Relaxed structures from a DFT study of these cases:
- HfCl4 adsorbed on a full inhibitor layer of (dimethylamino)trimethylsilane (bound by SiMe3(NMe2) + H* → SiC3H9* + C2H7N; 2.0 per nm²), less one molecule per cell, on β-Si3N4(0001) with 6.0 OH and 6.0 NH per nm²
- the reaction O-H* + HfCl4 → O-HfCl3* + HCl at a full inhibitor layer of (dimethylamino)trimethylsilane (bound by SiMe3(NMe2) + H* → SiC3H9* + C2H7N; 2.0 per nm²), less one molecule per cell, on β-Si3N4(0001) with 6.0 OH and 6.0 NH per nm²
- the reaction O-[C3H9Si]* + HfCl4 → O-HfCl3* + [C3H9Si]Cl at a full inhibitor layer of (dimethylamino)trimethylsilane (bound by SiMe3(NMe2) + H* → SiC3H9* + C2H7N; 2.0 per nm²), less one molecule per cell, on β-Si3N4(0001) with 6.0 OH and 6.0 NH per nm²
- the reaction O-[C3H9Si]* + HfCl4 → O-HfCl3* + [C3H9Si]Cl at a full inhibitor layer of (dimethylamino)trimethylsilane (bound by SiMe3(NMe2) + H* → SiC3H9* + C2H7N; 2.0 per nm²) on β-Si3N4(0001) with 6.0 OH and 6.0 NH per nm²
- the reaction O-H* + HfCl4 → O-HfCl3* + HCl at a full inhibitor layer of (dimethylamino)trimethylsilane (bound by SiMe3(NMe2) + H* → SiC3H9* + C2H7N; 2.0 per nm²) on β-Si3N4(0001) with 6.0 OH and 6.0 NH per nm²
- HfCl4 adsorbed on a full inhibitor layer of (dimethylamino)trimethylsilane (bound by SiMe3(NMe2) + H* → SiC3H9* + C2H7N; 2.0 per nm²) on β-Si3N4(0001) with 6.0 OH and 6.0 NH per nm²

They can include metastable forms and reference structures, such as a clean host or a free molecule. Learned potentials proposed many of the starting structures, and made any amorphous part.

A slab (C9Cl4H60HfN60O9Si48), relaxed in r2SCAN+rVV10 with the first 60 atoms held:
191
Lattice="13.1581 0 0 -6.5791 11.3953 0 0 0 30" pbc="T T F"
H 10.907 0.976 6
H 6.859 1.361 6
H 1.971 1.461 6
H 4.328 4.775 6
H 0.28 5.159 6
H 8.55 5.26 6
H -2.251 8.573 6
H 6.859 8.958 6
H 1.971 9.058 6
H 4.546 1.866 6.36
H -0.657 2.727 6.36
H 9.269 3.005 6.359
H -2.033 5.664 6.36
H 5.922 6.525 6.36
H 2.689 6.803 6.359
H 4.546 9.463 6.36
H -0.657 10.323 6.36
H -3.89 10.602 6.359
N 8.772 0 7.197
Si 10.487 0.212 7.197
Si 7.731 1.379 7.197
Si 1.52 2.207 7.197
N -0.203 2.392 7.197
N 4.609 2.426 7.197
N 8.752 2.779 7.197
N 2.193 3.798 7.197
Si 3.908 4.011 7.197
Si 1.152 5.177 7.197
Si 8.099 6.006 7.197
N -1.97 6.225 7.197
N 6.376 6.191 7.197
N 2.173 6.577 7.197
N -4.386 7.597 7.197
Si -2.672 7.809 7.197
Si 7.731 8.975 7.197
Si 1.52 9.804 7.197
N -0.203 9.989 7.197
N 4.609 10.023 7.197
N -4.406 10.375 7.197
N 4.386 0 8.649
N 10.985 1.02 8.649
N 1.97 1.372 8.649
N 6.783 1.406 8.649
Si 5.059 1.591 8.649
Si -1.152 2.42 8.649
Si 9.251 3.586 8.649
N -2.193 3.799 8.649
N 4.406 4.818 8.649
N 0.203 5.205 8.649
N 8.549 5.171 8.649
Si -1.52 5.389 8.649
Si 5.427 6.218 8.649
Si 2.672 7.384 8.649
N 4.386 7.597 8.649
N -2.173 8.617 8.649
N 1.97 8.969 8.649
N 6.782 9.003 8.649
Si 5.059 9.188 8.649
Si -1.152 10.017 8.649
Si -3.908 11.183 8.649
N 8.77 0.002 10.117
Si 10.49 0.199 10.101
Si 7.737 1.391 10.1
Si 1.508 2.208 10.096
N -0.219 2.391 10.098
N 4.617 2.41 10.105
N 8.765 2.789 10.096
N 2.191 3.799 10.12
Si 3.911 3.997 10.1
Si 1.159 5.189 10.096
Si 8.088 6.008 10.095
N -1.964 6.209 10.102
N 6.361 6.189 10.097
N 2.185 6.587 10.094
N -4.388 7.598 10.118
Si -2.668 7.798 10.101
Si 7.739 8.988 10.097
Si 1.508 9.807 10.094
N -0.219 9.991 10.099
N 4.617 10.007 10.102
N -4.392 10.387 10.097
N 1.972 1.382 11.54
N 0.217 5.227 11.545
N 8.554 5.18 11.536
N 1.976 8.98 11.534
N 6.799 9.023 11.547
N 10.984 0.998 11.557
N 6.8 1.43 11.554
Si 5.08 1.588 11.572
Si -1.158 2.399 11.565
Si 9.25 3.6 11.555
N 4.4 4.8 11.553
Si -1.502 5.382 11.565
Si 5.421 6.198 11.562
Si 2.669 7.4 11.551
N -2.177 8.599 11.556
Si 5.08 9.178 11.564
Si -1.156 9.998 11.567
Si -3.908 11.198 11.557
N -2.19 3.793 11.664
N 4.388 7.591 11.662
N -2.19 11.394 11.67
N -0.138 2.4 12.925
N 6.442 6.193 12.92
N -0.132 9.986 12.925
Si 10.485 0.221 13.022
Si 7.731 1.341 13.02
Si 1.542 2.214 13.003
N 4.583 2.456 12.991
N 8.759 2.726 12.96
Si 3.899 4.034 13.021
Si 1.143 5.142 13.011
Si 8.121 6.01 12.999
N -2.002 6.243 12.983
N 2.17 6.527 12.954
Si -2.676 7.826 13.022
Si 7.727 8.936 13.013
Si 1.548 9.809 13
N 4.581 10.036 12.983
N -4.406 10.322 12.96
N 2.205 11.387 13.147
N 2.199 3.793 13.151
N -4.376 7.587 13.15
H 4.094 1.829 13.632
H 9.54 2.646 13.609
H -2.493 5.617 13.623
H 2.952 6.438 13.6
H 4.086 9.408 13.617
H -3.632 10.243 13.616
H -0.58 2.775 13.755
H 5.996 6.528 13.764
H -0.586 10.283 13.779
H 1.867 0.427 14.204
H 6.023 1.97 14.203
H 8.427 4.216 14.195
H -0.582 5.757 14.177
H 1.88 8.012 14.171
H 6.019 9.566 14.187
O 10.959 1.09 14.303
O 2.061 1.375 14.315
O 6.773 1.364 14.344
O 4.352 4.944 14.288
O 0.169 5.151 14.32
O 8.629 5.163 14.308
O -2.205 8.71 14.297
O 6.756 8.944 14.325
O 2.08 8.958 14.298
H 10.669 3.591 15.892
Si 4.316 5.023 15.947
H 0.267 0.395 16.047
Si 11.065 1.131 15.959
H -0.77 3.223 16.042
H 6.67 5.827 16.035
Si -2.214 8.677 15.963
H -3.307 6.451 16.111
H 5.528 7.17 16.086
H 0.255 8.811 16.121
H -4.589 9.394 16.149
H 3.678 2.652 16.243
H 1.835 5.197 16.152
H 2.589 6.796 16.155
H -0.457 10.422 16.194
H -3.493 10.787 16.195
H 8.595 1.015 16.29
H 5.437 2.83 16.316
H -1.549 6.304 16.281
H 5.768 10.417 16.333
C 11.388 2.92 16.369
C 5.71 6.15 16.44
H 2.756 10.819 16.391
C 12.494 0.087 16.528
C 2.7 5.764 16.5
C -2.417 6.919 16.54
C -0.587 9.384 16.515
C -3.626 9.752 16.526
C 4.489 3.289 16.608
C 9.469 0.476 16.662
H 11.33 3.102 17.446
Cl 8.131 3.776 17.354
H 5.807 6.199 17.528
H 12.631 0.201 17.607
H 2.669 5.791 17.593
H -2.519 6.885 17.628
H -0.516 9.374 17.606
H -3.685 9.773 17.617
H 4.43 3.283 17.701
H 9.479 0.532 17.756
Cl 6.237 0.798 18.826
Hf 7.366 2.754 19.263
Cl 5.963 4.221 20.356
Cl 9.173 2.305 20.621

A slab (C9Cl4H60HfN60O9Si48), relaxed in r2SCAN+rVV10 with the first 60 atoms held:
191
Lattice="13.1581 0 0 -6.5791 11.3953 0 0 0 30" pbc="T T F"
H 10.907 0.976 6
H 6.859 1.361 6
H 1.971 1.461 6
H 4.328 4.775 6
H 0.28 5.159 6
H 8.55 5.26 6
H -2.251 8.573 6
H 6.859 8.958 6
H 1.971 9.058 6
H 4.546 1.866 6.36
H -0.657 2.727 6.36
H 9.269 3.005 6.359
H -2.033 5.664 6.36
H 5.922 6.525 6.36
H 2.689 6.803 6.359
H 4.546 9.463 6.36
H -0.657 10.323 6.36
H -3.89 10.602 6.359
N 8.772 0 7.197
Si 10.487 0.212 7.197
Si 7.731 1.379 7.197
Si 1.52 2.207 7.197
N -0.203 2.392 7.197
N 4.609 2.426 7.197
N 8.752 2.779 7.197
N 2.193 3.798 7.197
Si 3.908 4.011 7.197
Si 1.152 5.177 7.197
Si 8.099 6.006 7.197
N -1.97 6.225 7.197
N 6.376 6.191 7.197
N 2.173 6.577 7.197
N -4.386 7.597 7.197
Si -2.672 7.809 7.197
Si 7.731 8.975 7.197
Si 1.52 9.804 7.197
N -0.203 9.989 7.197
N 4.609 10.023 7.197
N -4.406 10.375 7.197
N 4.386 0 8.649
N 10.985 1.02 8.649
N 1.97 1.372 8.649
N 6.783 1.406 8.649
Si 5.059 1.591 8.649
Si -1.152 2.42 8.649
Si 9.251 3.586 8.649
N -2.193 3.799 8.649
N 4.406 4.818 8.649
N 0.203 5.205 8.649
N 8.549 5.171 8.649
Si -1.52 5.389 8.649
Si 5.427 6.218 8.649
Si 2.672 7.384 8.649
N 4.386 7.597 8.649
N -2.173 8.617 8.649
N 1.97 8.969 8.649
N 6.782 9.003 8.649
Si 5.059 9.188 8.649
Si -1.152 10.017 8.649
Si -3.908 11.183 8.649
N 8.77 0.001 10.12
Si 10.49 0.2 10.101
Si 7.738 1.391 10.098
Si 1.508 2.209 10.094
N -0.219 2.392 10.098
N 4.617 2.411 10.103
N 8.764 2.789 10.096
N 2.191 3.8 10.119
Si 3.911 3.998 10.1
Si 1.158 5.189 10.098
Si 8.088 6.008 10.095
N -1.963 6.209 10.103
N 6.36 6.19 10.099
N 2.186 6.588 10.095
N -4.388 7.598 10.12
Si -2.668 7.797 10.1
Si 7.737 8.987 10.099
Si 1.509 9.806 10.094
N -0.218 9.988 10.098
N 4.618 10.008 10.104
N -4.394 10.386 10.095
N 1.977 1.383 11.535
N 6.798 1.427 11.549
N 0.218 5.226 11.549
N 8.556 5.182 11.536
N 1.978 8.98 11.535
N 10.98 1.002 11.556
Si 5.078 1.584 11.566
Si -1.158 2.401 11.564
Si 9.248 3.601 11.554
N 4.401 4.8 11.554
Si -1.502 5.383 11.567
Si 5.422 6.199 11.565
Si 2.671 7.399 11.554
N -2.176 8.598 11.554
N 6.798 9.023 11.551
Si 5.078 9.182 11.569
Si -1.156 9.997 11.564
Si -3.909 11.197 11.553
N -2.192 3.795 11.665
N 4.389 7.593 11.666
N -2.19 11.391 11.665
N -0.136 2.392 12.921
N 6.445 6.19 12.923
N -0.131 9.989 12.92
Si 10.484 0.232 13.024
Si 7.725 1.339 13.015
Si 1.543 2.211 12.998
N 4.579 2.447 12.985
N 8.751 2.725 12.957
Si 3.901 4.028 13.019
Si 1.145 5.139 13.016
Si 8.124 6.01 13.001
N -2 6.246 12.986
N 2.174 6.522 12.956
Si -2.675 7.828 13.021
Si 7.726 8.937 13.017
Si 1.548 9.808 12.999
N 4.583 10.046 12.988
N -4.405 10.321 12.955
N 2.201 3.789 13.153
N -4.375 7.588 13.155
N 2.204 11.387 13.154
H 4.084 1.821 13.622
H 9.529 2.643 13.61
H -2.499 5.621 13.62
H 2.951 6.442 13.61
H 4.09 9.42 13.626
H -3.629 10.247 13.61
H -0.588 2.698 13.773
H 5.99 6.49 13.775
H -0.582 10.311 13.767
H 1.859 0.416 14.192
H 6.004 1.958 14.18
H 8.443 4.212 14.182
H -0.575 5.765 14.175
H 1.869 8.013 14.187
H 6.013 9.559 14.193
O 10.951 1.124 14.296
O 2.061 1.363 14.303
O 6.754 1.352 14.329
O 4.37 4.916 14.294
O 0.174 5.16 14.33
O 8.644 5.159 14.303
O -2.201 8.722 14.29
O 2.072 8.96 14.301
O 6.766 8.958 14.339
Si 10.94 1.125 15.961
Si 4.34 4.886 15.957
Si -2.236 8.77 15.95
H -3.294 11.004 16.032
H 8.517 1.671 16.139
H 3.32 2.628 16.116
H -0.61 3.01 16.14
H 1.939 5.514 16.133
H -4.531 9.729 16.075
H 3.433 10.227 16.148
H 0.236 1.462 16.159
H 9.51 3.138 16.204
H 6.804 5.115 16.179
H -1.893 6.331 16.217
H 6.022 6.699 16.186
H 2.982 6.946 16.191
H 0.231 8.669 16.226
H -0.322 10.341 16.162
H 5.085 2.538 16.268
H -3.615 6.721 16.28
H 5.201 10.208 16.287
C -3.537 10.014 16.431
C -0.66 1.98 16.509
C 9.45 2.092 16.523
C 4.2 3.122 16.537
C 5.926 5.664 16.53
C 2.885 5.905 16.516
C -0.569 9.343 16.537
C -2.621 7.062 16.584
C 4.296 10.758 16.56
H -3.592 10.119 17.518
H -0.617 2.027 17.6
H 9.39 2.097 17.614
H 4.111 3.086 17.626
H 5.96 5.682 17.622
H 2.823 5.918 17.607
H -0.557 9.396 17.629
H 4.216 10.723 17.65
H -2.559 7.033 17.675
Cl 6.964 8.579 18.576
Cl 8.567 5.24 19.344
Hf 8.284 7.412 20.05
Cl -2.836 8.474 20.26
Cl 7.253 7.387 22.105

A slab (C9Cl4H60HfN60O9Si48), relaxed in r2SCAN+rVV10 with the first 60 atoms held:
191
Lattice="13.1581 0 0 -6.5791 11.3953 0 0 0 30" pbc="T T F"
H 10.907 0.976 6
H 6.859 1.361 6
H 1.971 1.461 6
H 4.328 4.775 6
H 0.28 5.159 6
H 8.55 5.26 6
H -2.251 8.573 6
H 6.859 8.958 6
H 1.971 9.058 6
H 4.546 1.866 6.36
H -0.657 2.727 6.36
H 9.269 3.005 6.359
H -2.033 5.664 6.36
H 5.922 6.525 6.36
H 2.689 6.803 6.359
H 4.546 9.463 6.36
H -0.657 10.323 6.36
H -3.89 10.602 6.359
N 8.772 0 7.197
Si 10.487 0.212 7.197
Si 7.731 1.379 7.197
Si 1.52 2.207 7.197
N -0.203 2.392 7.197
N 4.609 2.426 7.197
N 8.752 2.779 7.197
N 2.193 3.798 7.197
Si 3.908 4.011 7.197
Si 1.152 5.177 7.197
Si 8.099 6.006 7.197
N -1.97 6.225 7.197
N 6.376 6.191 7.197
N 2.173 6.577 7.197
N -4.386 7.597 7.197
Si -2.672 7.809 7.197
Si 7.731 8.975 7.197
Si 1.52 9.804 7.197
N -0.203 9.989 7.197
N 4.609 10.023 7.197
N -4.406 10.375 7.197
N 4.386 0 8.649
N 10.985 1.02 8.649
N 1.97 1.372 8.649
N 6.783 1.406 8.649
Si 5.059 1.591 8.649
Si -1.152 2.42 8.649
Si 9.251 3.586 8.649
N -2.193 3.799 8.649
N 4.406 4.818 8.649
N 0.203 5.205 8.649
N 8.549 5.171 8.649
Si -1.52 5.389 8.649
Si 5.427 6.218 8.649
Si 2.672 7.384 8.649
N 4.386 7.597 8.649
N -2.173 8.617 8.649
N 1.97 8.969 8.649
N 6.782 9.003 8.649
Si 5.059 9.188 8.649
Si -1.152 10.017 8.649
Si -3.908 11.183 8.649
N 8.77 0.002 10.117
Si 10.49 0.199 10.1
Si 7.738 1.391 10.099
Si 1.508 2.209 10.095
N -0.218 2.39 10.097
N 4.617 2.411 10.105
N 8.765 2.788 10.095
N 2.19 3.799 10.119
Si 3.91 3.998 10.1
Si 1.159 5.19 10.097
Si 8.087 6.008 10.094
N -1.964 6.209 10.103
N 6.36 6.191 10.098
N 2.184 6.589 10.096
N -4.388 7.598 10.119
Si -2.667 7.797 10.102
Si 7.739 8.988 10.098
Si 1.507 9.807 10.095
N -0.22 9.989 10.101
N 4.617 10.007 10.103
N -4.391 10.387 10.097
N 1.973 1.382 11.539
N 0.217 5.228 11.547
N 8.552 5.178 11.535
N 1.974 8.982 11.538
N 10.986 0.996 11.555
N 6.8 1.432 11.555
Si 5.08 1.589 11.572
Si -1.156 2.398 11.563
Si 9.25 3.6 11.553
N 4.399 4.801 11.552
Si -1.502 5.379 11.564
Si 5.419 6.2 11.562
Si 2.667 7.402 11.555
N -2.174 8.595 11.561
N 6.8 9.026 11.551
Si 5.08 9.178 11.566
Si -1.157 9.997 11.57
Si -3.907 11.199 11.557
N 4.391 -0.001 11.671
N -2.19 3.791 11.662
N 4.386 7.593 11.663
N -0.136 2.402 12.924
N 6.44 6.193 12.92
N -0.135 9.99 12.931
Si 10.487 0.221 13.02
Si 7.732 1.343 13.019
Si 1.544 2.217 13.001
N 4.584 2.457 12.993
N 8.763 2.726 12.96
Si 3.898 4.037 13.02
Si 1.144 5.145 13.012
Si 8.117 6.006 12.999
N -2.005 6.233 12.986
N 2.167 6.531 12.957
Si -2.678 7.817 13.024
Si 7.73 8.937 13.016
Si 1.546 9.812 13.003
N 4.583 10.035 12.988
N -4.398 10.321 12.96
N -4.379 7.583 13.147
N 2.207 11.389 13.147
N 2.2 3.796 13.151
H 4.085 1.833 13.629
H 9.55 2.636 13.6
H -2.513 5.605 13.612
H 2.944 6.45 13.61
H 4.078 9.409 13.617
H -3.618 10.238 13.609
H -0.574 2.795 13.748
H 5.992 6.516 13.767
H -0.585 10.319 13.775
H 1.892 0.43 14.199
H 6.017 1.964 14.192
H 8.432 4.2 14.163
H -0.59 5.747 14.172
H 1.853 8.034 14.221
H 6.019 9.564 14.182
O 10.964 1.099 14.293
O 2.071 1.381 14.31
O 6.773 1.366 14.342
O 4.351 4.946 14.286
O 8.624 5.148 14.301
O 0.17 5.153 14.323
O -2.215 8.687 14.311
O 2.078 8.977 14.312
O 6.768 8.958 14.335
Si 11.078 1.184 15.945
H 10.472 3.596 15.862
Si 4.332 5.009 15.946
H -0.935 3.384 15.963
H 6.715 5.716 16.021
Si -2.289 8.682 15.975
H -2.595 11.155 16.002
H 0.33 0.671 16.072
H 5.628 7.107 16.07
H -4.147 10.299 16.1
H 3.608 2.66 16.219
H 1.861 5.274 16.152
H 2.676 6.844 16.184
H 8.82 7.311 16.221
H 0.096 9.359 16.222
H 8.631 0.934 16.284
H 5.374 2.774 16.271
C 11.264 2.999 16.324
H -2.909 6.283 16.262
H -0.093 7.606 16.264
H 5.962 10.588 16.295
C 5.771 6.082 16.43
C -3.106 10.291 16.439
H 2.864 10.776 16.4
C 12.583 0.26 16.525
C 2.746 5.802 16.513
C 4.447 3.261 16.584
C -3.309 7.249 16.581
C -0.54 8.551 16.591
C 9.528 0.44 16.663
H 11.222 3.189 17.4
Cl 8.032 3.648 17.523
H 5.879 6.133 17.517
H -3.12 10.438 17.522
H 12.684 0.356 17.61
H 2.708 5.814 17.606
H 4.404 3.244 17.677
H -3.333 7.247 17.675
H -0.505 8.571 17.683
H 9.543 0.503 17.756
Cl 6.207 0.359 18.309
Hf 7.259 2.223 19.154
Cl 9.02 1.591 20.502
Cl 5.759 3.387 20.46

A slab (C9H60N60O9Si48), relaxed in r2SCAN+rVV10 with the first 60 atoms held:
186
Lattice="13.1581 0 0 -6.5791 11.3953 0 0 0 25" pbc="T T F"
H 10.907 0.976 6
H 6.859 1.361 6
H 1.971 1.461 6
H 4.328 4.775 6
H 0.28 5.159 6
H 8.55 5.26 6
H -2.251 8.573 6
H 6.859 8.958 6
H 1.971 9.058 6
H 4.546 1.866 6.36
H -0.657 2.727 6.36
H 9.269 3.005 6.359
H -2.033 5.664 6.36
H 5.922 6.525 6.36
H 2.689 6.803 6.359
H 4.546 9.463 6.36
H -0.657 10.323 6.36
H -3.89 10.602 6.359
N 8.772 0 7.197
Si 10.487 0.212 7.197
Si 7.731 1.379 7.197
Si 1.52 2.207 7.197
N -0.203 2.392 7.197
N 4.609 2.426 7.197
N 8.752 2.779 7.197
N 2.193 3.798 7.197
Si 3.908 4.011 7.197
Si 1.152 5.177 7.197
Si 8.099 6.006 7.197
N -1.97 6.225 7.197
N 6.376 6.191 7.197
N 2.173 6.577 7.197
N -4.386 7.597 7.197
Si -2.672 7.809 7.197
Si 7.731 8.975 7.197
Si 1.52 9.804 7.197
N -0.203 9.989 7.197
N 4.609 10.023 7.197
N -4.406 10.375 7.197
N 4.386 0 8.649
N 10.985 1.02 8.649
N 1.97 1.372 8.649
N 6.783 1.406 8.649
Si 5.059 1.591 8.649
Si -1.152 2.42 8.649
Si 9.251 3.586 8.649
N -2.193 3.799 8.649
N 4.406 4.818 8.649
N 0.203 5.205 8.649
N 8.549 5.171 8.649
Si -1.52 5.389 8.649
Si 5.427 6.218 8.649
Si 2.672 7.384 8.649
N 4.386 7.597 8.649
N -2.173 8.617 8.649
N 1.97 8.969 8.649
N 6.782 9.003 8.649
Si 5.059 9.188 8.649
Si -1.152 10.017 8.649
Si -3.908 11.183 8.649
N 8.77 0.001 10.12
Si 10.49 0.2 10.101
Si 7.738 1.391 10.098
Si 1.508 2.209 10.095
N -0.219 2.391 10.099
N 4.617 2.411 10.103
N 8.764 2.79 10.096
N 2.191 3.8 10.119
Si 3.911 3.999 10.101
Si 1.159 5.189 10.098
Si 8.087 6.008 10.095
N -1.962 6.209 10.103
N 6.36 6.189 10.099
N 2.185 6.589 10.096
N 8.77 7.598 10.12
Si -2.668 7.797 10.101
Si 7.738 8.988 10.098
Si 1.508 9.806 10.095
N -0.219 9.988 10.099
N 4.617 10.008 10.104
N -4.394 10.387 10.096
N 1.977 1.383 11.537
N 6.798 1.426 11.55
N 0.218 5.225 11.55
N 8.556 5.182 11.537
N 1.977 8.98 11.537
N 6.798 9.023 11.55
N 10.98 1.002 11.556
Si 5.078 1.584 11.568
Si -1.157 2.4 11.566
Si 9.249 3.6 11.556
N 4.401 4.8 11.556
Si -1.501 5.383 11.568
Si 5.422 6.198 11.566
Si 2.67 7.399 11.556
N -2.179 8.598 11.556
Si 5.078 9.181 11.568
Si -1.157 9.997 11.566
Si -3.91 11.197 11.556
N -2.191 3.794 11.668
N 4.388 7.593 11.668
N -2.191 11.391 11.667
N -0.134 2.391 12.924
N 6.445 6.189 12.924
N -0.134 9.987 12.923
Si 10.482 0.232 13.023
Si 7.724 1.339 13.016
Si 1.545 2.211 13.002
N 4.579 2.449 12.986
N 8.751 2.724 12.958
Si 3.903 4.03 13.023
Si 1.145 5.138 13.016
Si 8.124 6.009 13.002
N -2 6.247 12.986
N 2.172 6.523 12.958
Si -2.676 7.829 13.023
Si 7.724 8.936 13.016
Si 1.545 9.807 13.002
N 4.58 10.046 12.986
N -4.407 10.321 12.958
N 2.203 3.79 13.155
N -4.376 7.588 13.155
N 2.203 11.387 13.155
H 4.09 1.822 13.625
H 9.526 2.646 13.613
H -2.49 5.621 13.625
H 2.948 6.444 13.612
H 4.09 9.419 13.625
H -3.632 10.243 13.612
H -0.585 2.707 13.773
H 5.993 6.502 13.774
H -0.586 10.298 13.774
H 1.857 0.418 14.195
H 6.008 1.964 14.188
H 8.436 4.216 14.196
H -0.572 5.763 14.188
H 1.857 8.014 14.195
H 6.008 9.562 14.188
O 10.952 1.123 14.297
O 2.064 1.363 14.309
O 6.754 1.353 14.331
O 4.372 4.92 14.297
O 0.175 5.152 14.331
O 8.643 5.162 14.31
O -2.206 8.72 14.296
O 2.063 8.96 14.309
O 6.754 8.951 14.332
Si 10.948 1.123 15.96
Si 4.373 4.91 15.961
Si -2.21 8.724 15.96
H 0.231 1.558 16.138
H 3.566 2.574 16.143
H -0.678 3.07 16.133
H 6.807 5.387 16.129
H 5.87 6.883 16.142
H 3.526 10.195 16.146
H -0.679 10.673 16.114
H 8.507 1.572 16.154
H 9.441 3.077 16.206
H 1.926 5.311 16.171
H -3.043 6.398 16.15
H 2.828 6.833 16.222
H -4.653 9.165 16.158
H 0.23 9.162 16.151
H -3.725 10.673 16.202
H 5.335 2.641 16.282
H -1.275 6.448 16.306
H 5.294 10.237 16.301
C -0.682 2.037 16.498
C 9.425 2.031 16.53
C 2.836 5.787 16.543
C 5.887 5.848 16.498
C -3.735 9.628 16.529
C -0.686 9.647 16.495
C 4.404 3.145 16.555
C -2.204 6.963 16.567
C 4.368 10.756 16.563
H 9.374 2.038 17.622
H -0.63 2.082 17.589
H 4.324 3.107 17.644
H 2.791 5.789 17.635
H 5.945 5.885 17.59
H -3.783 9.639 17.622
H -0.644 9.71 17.586
H -2.295 6.934 17.655
H 4.277 10.724 17.652

A slab (C9H60N60O9Si48), relaxed in r2SCAN+rVV10 with the first 60 atoms held:
186
Lattice="13.1581 0 0 -6.5791 11.3953 0 0 0 25" pbc="T T F"
H 10.907 0.976 6
H 6.859 1.361 6
H 1.971 1.461 6
H 4.328 4.775 6
H 0.28 5.159 6
H 8.55 5.26 6
H -2.251 8.573 6
H 6.859 8.958 6
H 1.971 9.058 6
H 4.546 1.866 6.36
H -0.657 2.727 6.36
H 9.269 3.005 6.359
H -2.033 5.664 6.36
H 5.922 6.525 6.36
H 2.689 6.803 6.359
H 4.546 9.463 6.36
H -0.657 10.323 6.36
H -3.89 10.602 6.359
N 8.772 0 7.197
Si 10.487 0.212 7.197
Si 7.731 1.379 7.197
Si 1.52 2.207 7.197
N -0.203 2.392 7.197
N 4.609 2.426 7.197
N 8.752 2.779 7.197
N 2.193 3.798 7.197
Si 3.908 4.011 7.197
Si 1.152 5.177 7.197
Si 8.099 6.006 7.197
N -1.97 6.225 7.197
N 6.376 6.191 7.197
N 2.173 6.577 7.197
N -4.386 7.597 7.197
Si -2.672 7.809 7.197
Si 7.731 8.975 7.197
Si 1.52 9.804 7.197
N -0.203 9.989 7.197
N 4.609 10.023 7.197
N -4.406 10.375 7.197
N 4.386 0 8.649
N 10.985 1.02 8.649
N 1.97 1.372 8.649
N 6.783 1.406 8.649
Si 5.059 1.591 8.649
Si -1.152 2.42 8.649
Si 9.251 3.586 8.649
N -2.193 3.799 8.649
N 4.406 4.818 8.649
N 0.203 5.205 8.649
N 8.549 5.171 8.649
Si -1.52 5.389 8.649
Si 5.427 6.218 8.649
Si 2.672 7.384 8.649
N 4.386 7.597 8.649
N -2.173 8.617 8.649
N 1.97 8.969 8.649
N 6.782 9.003 8.649
Si 5.059 9.188 8.649
Si -1.152 10.017 8.649
Si -3.908 11.183 8.649
N 8.77 0.002 10.118
Si 10.49 0.2 10.102
Si 7.737 1.391 10.099
Si 1.508 2.209 10.096
N -0.219 2.391 10.098
N 4.616 2.41 10.104
N 8.765 2.789 10.095
N 2.19 3.799 10.12
Si 3.911 3.998 10.102
Si 1.158 5.189 10.099
Si 8.088 6.008 10.095
N -1.962 6.21 10.103
N 6.36 6.189 10.098
N 2.186 6.587 10.095
N -4.388 7.599 10.119
Si -2.668 7.798 10.102
Si 7.738 8.988 10.099
Si 1.508 9.806 10.095
N -0.219 9.989 10.099
N 4.617 10.007 10.103
N -4.394 10.387 10.096
N 1.972 1.382 11.539
N 0.219 5.229 11.55
N 8.555 5.181 11.535
N 1.976 8.979 11.535
N 6.798 9.025 11.549
N 10.984 0.999 11.557
N 6.798 1.431 11.551
Si 5.077 1.585 11.569
Si -1.157 2.4 11.565
Si 9.25 3.601 11.553
N 4.402 4.799 11.556
Si -1.501 5.384 11.568
Si 5.423 6.198 11.565
Si 2.671 7.399 11.554
N -2.177 8.598 11.557
Si 5.078 9.18 11.567
Si -1.156 9.997 11.567
Si -3.91 11.196 11.558
N -2.19 3.795 11.664
N 4.389 7.592 11.663
N -2.191 11.391 11.667
N -0.137 2.4 12.925
N 6.445 6.191 12.921
N -0.133 9.988 12.924
Si 10.482 0.227 13.024
Si 7.728 1.341 13.017
Si 1.542 2.213 13.003
N 4.58 2.448 12.989
N 8.759 2.725 12.958
Si 3.903 4.03 13.024
Si 1.146 5.141 13.016
Si 8.124 6.009 13.001
N -1.999 6.246 12.989
N 2.176 6.524 12.958
Si -2.676 7.829 13.026
Si 7.724 8.935 13.017
Si 1.547 9.808 13
N 4.58 10.041 12.987
N -4.408 10.322 12.961
N 2.203 11.387 13.146
N 2.203 3.792 13.157
N -4.376 7.588 13.157
H 4.088 1.822 13.628
H 9.545 2.636 13.599
H -2.492 5.62 13.628
H 2.956 6.439 13.608
H 4.079 9.414 13.618
H -3.633 10.243 13.616
H -0.584 2.754 13.761
H 5.995 6.508 13.77
H -0.586 10.29 13.776
H 1.856 0.419 14.196
H 6.009 1.967 14.18
H 8.452 4.204 14.16
H -0.581 5.758 14.174
H 1.878 8.011 14.178
H 6.001 9.554 14.174
O 10.944 1.113 14.298
O 2.057 1.366 14.31
O 6.764 1.369 14.335
O 4.374 4.923 14.294
O 0.174 5.157 14.328
O 8.64 5.151 14.299
O -2.205 8.723 14.294
O 6.748 8.945 14.326
O 2.076 8.959 14.3
Si 10.961 1.184 15.961
H -1.248 3.485 15.976
H 10.145 3.54 15.981
Si 4.355 4.921 15.96
Si -2.228 8.731 15.961
H 0.238 0.796 16.145
H 3.418 2.632 16.131
H 6.808 5.253 16.149
H 1.933 5.469 16.132
H -4.627 9.387 16.1
H -3.258 6.483 16.152
H 5.966 6.803 16.162
H 2.926 6.935 16.182
H 0.236 8.971 16.159
H -0.546 10.552 16.162
H -3.568 10.806 16.179
H 8.521 0.884 16.286
H 5.183 2.604 16.299
H -1.495 6.383 16.297
H 2.77 10.728 16.288
H 5.938 10.668 16.312
C 11.013 3.001 16.373
C 5.916 5.767 16.513
C 2.866 5.892 16.512
C -0.639 9.52 16.516
C -3.681 9.764 16.497
C 12.5 0.335 16.568
C 9.426 0.371 16.622
C 4.277 3.159 16.556
C -2.374 6.977 16.565
H 11.018 3.153 17.456
H 4.177 3.126 17.645
H 5.966 5.794 17.605
H 2.804 5.909 17.603
H -0.59 9.55 17.608
H -3.762 9.775 17.588
H 9.429 0.372 17.715
H 12.573 0.408 17.657
H -2.458 6.951 17.654
